Relaxed point defects in Gd5Pd2Bi (I4/mcm)

Each is one defect in a periodic cell, named by the atoms that it adds and removes. Nearby atoms may have rearranged, and its site needn't be the most stable one. Unless it was free, the lattice is the bulk crystal's, which may come from another functional.

One interstitial H atom (Bi2Gd10HPd4, net moment 78.6 μB), relaxed in r2SCAN with the lattice free:
17
Lattice="-7.8549 0 0 0 -7.8549 0 11.7823 11.7822 7.0411" pbc="T T T"
Gd 1.261 -2.548 1.941
Gd -2.665 -1.112 1.92
Gd 2.697 1.381 1.92
Gd -1.229 2.817 1.941
Bi 0.016 0.135 3.499
H 0.016 4.062 3.499
Bi 3.943 4.062 3.499
Gd 5.19 1.381 5.079
Gd 1.261 2.817 5.057
Gd 6.626 5.307 5.057
Gd 2.697 6.743 5.079
Gd 3.943 4.062 7.02
Pd 8.892 5.083 7.006
Pd 4.964 6.969 7.033
Gd 7.871 7.989 7.02
Pd 10.777 9.01 7.033
Pd 6.85 10.896 7.006
